Relaxed structures: CaFe2SiP

The outermost plane of Ca on both faces of a (100) film of CaFe2SiP was replaced by Sr, Y or Ba. The film has 20 atoms in its cell. They relaxed, at the in-plane lattice that an earlier step gave it.

A (100) film of CaFe2SiP, about 8 Å thick, spin-polarized, relaxed in PBEsol:
20
Lattice="3.8518 0 0 0 9.5818 0 0 0 18.7778" pbc="T T F"
Ca 1.926 4.778 6.433
Si 1.926 8.328 6.403
P 1.926 1.267 6.478
Fe 0 2.296 6.67
Fe 0 7.204 6.738
Ca 0 0 8.349
Fe 1.926 2.371 8.407
Fe 1.926 7.114 8.385
Si 0 3.558 8.505
P 0 5.996 8.52
P 1.926 1.205 10.258
Si 1.926 8.349 10.273
Fe 0 2.323 10.392
Ca 1.926 4.791 10.429
Fe 0 7.162 10.371
Fe 1.926 2.413 12.039
Fe 1.926 7.087 12.108
P 0 6.058 12.299
Ca 0 9.569 12.345
Si 0 3.537 12.375

A (100) film of CaFe2SiP, about 8 Å thick, spin-polarized, relaxed in r2SCAN (doubtful):
20
Lattice="3.8518 0 0 0 9.5818 0 0 0 18.7778" pbc="T T F"
P 1.926 1.155 6.291
Ca 1.926 4.807 6.339
Si 1.926 8.386 6.253
Fe 0 2.252 6.635
Fe 0 7.249 6.713
Ca 0 9.575 8.348
Fe 1.926 2.346 8.378
Si 0 3.656 8.425
Fe 1.926 7.182 8.394
P 0 5.887 8.461
P 1.926 1.097 10.317
Fe 0 2.391 10.384
Ca 1.926 4.784 10.43
Fe 0 7.137 10.4
Si 1.926 8.447 10.353
Fe 1.926 2.458 12.064
Fe 1.926 7.043 12.143
Ca 0 0.016 12.439
Si 0 3.595 12.525
P 0 5.945 12.487

A (100) film of CaFe2SiP, about 8 Å thick, with Sr for the outermost Ca, spin-polarized, relaxed in PBEsol:
20
Lattice="3.8518 0 0 0 9.5818 0 0 0 18.9708" pbc="T T F"
Sr 1.926 4.772 6.281
Si 1.926 8.344 6.494
P 1.926 1.265 6.581
Fe 0 2.274 6.766
Fe 0 7.235 6.849
Ca 0 0.001 8.463
Fe 1.926 2.36 8.515
Fe 1.926 7.121 8.481
Si 0 3.551 8.588
P 0 5.989 8.605
P 1.926 1.198 10.365
Si 1.926 8.342 10.383
Fe 0 2.33 10.489
Ca 1.926 4.792 10.507
Fe 0 7.151 10.455
Fe 1.926 2.444 12.122
Fe 1.926 7.065 12.205
P 0 6.056 12.39
Si 0 3.553 12.477
Sr 0 9.563 12.69

A (100) film of CaFe2SiP, about 8 Å thick, with Sr for the outermost Ca, spin-polarized, relaxed in r2SCAN (doubtful):
20
Lattice="3.8518 0 0 0 9.5818 0 0 0 18.9708" pbc="T T F"
Sr 1.926 4.8 6.172
P 1.926 1.152 6.396
Si 1.926 8.399 6.357
Fe 0 2.227 6.741
Fe 0 7.279 6.815
Fe 1.926 2.331 8.506
Si 0 3.659 8.491
P 0 5.88 8.52
Fe 1.926 7.195 8.51
Ca 0 9.573 8.476
P 1.926 1.089 10.451
Fe 0 2.404 10.461
Ca 1.926 4.782 10.495
Fe 0 7.122 10.465
Si 1.926 8.45 10.48
Fe 1.926 2.488 12.156
Fe 1.926 7.017 12.23
Si 0 3.608 12.614
P 0 5.943 12.575
Sr 0 0.009 12.798

A (100) film of CaFe2SiP, about 8 Å thick, with Y for the outermost Ca, spin-polarized, relaxed in PBEsol (doubtful):
20
Lattice="3.8518 0 0 0 9.5818 0 0 0 18.9708" pbc="T T F"
Si 1.926 7.954 6.38
P 1.926 1.652 6.483
Y 1.926 4.731 6.601
Fe 0 2.533 6.77
Fe 0 6.982 6.825
Ca 0 0.009 8.178
Fe 1.926 2.454 8.532
Fe 1.926 7.035 8.484
Si 0 3.607 8.713
P 0 5.956 8.711
P 1.926 1.165 10.26
Si 1.926 8.397 10.258
Fe 0 7.245 10.439
Fe 0 2.244 10.486
Ca 1.926 4.8 10.793
Fe 1.926 2.191 12.146
Fe 1.926 7.324 12.201
Y 0 9.522 12.37
P 0 6.443 12.488
Si 0 3.164 12.591

A (100) film of CaFe2SiP, about 8 Å thick, with Y for the outermost Ca, spin-polarized, relaxed in r2SCAN (doubtful):
20
Lattice="3.8518 0 0 0 9.5818 0 0 0 18.9708" pbc="T T F"
Si 1.926 8.389 6.312
P 1.926 1.149 6.351
Y 1.926 4.808 6.627
Fe 0 2.301 6.682
Fe 0 7.217 6.773
Fe 1.926 2.351 8.441
Fe 1.926 7.174 8.439
Ca 0 9.58 8.414
Si 0 3.634 8.546
P 0 5.894 8.574
P 1.926 1.103 10.396
Si 1.926 8.425 10.424
Fe 0 2.383 10.531
Fe 0 7.142 10.53
Ca 1.926 4.789 10.557
Fe 1.926 2.426 12.197
Y 0 0.017 12.343
Fe 1.926 7.091 12.289
P 0 5.94 12.62
Si 0 3.598 12.659

A (100) film of CaFe2SiP, about 8 Å thick, with Ba for the outermost Ca, spin-polarized, relaxed in PBEsol:
20
Lattice="3.8518 0 0 0 9.5818 0 0 0 18.9708" pbc="T T F"
Ba 1.926 4.756 6.071
Si 1.926 8.361 6.489
P 1.926 1.271 6.595
Fe 0 2.275 6.751
Fe 0 7.245 6.847
Ca 0 0.006 8.473
Fe 1.926 2.351 8.534
Fe 1.926 7.128 8.474
Si 0 3.54 8.575
P 0 5.98 8.592
P 1.926 1.189 10.379
Fe 0 7.142 10.437
Si 1.926 8.331 10.395
Fe 0 2.337 10.497
Ca 1.926 4.797 10.498
Fe 1.926 2.454 12.124
Fe 1.926 7.066 12.22
P 0 6.062 12.376
Si 0 3.57 12.482
Ba 0 9.547 12.9
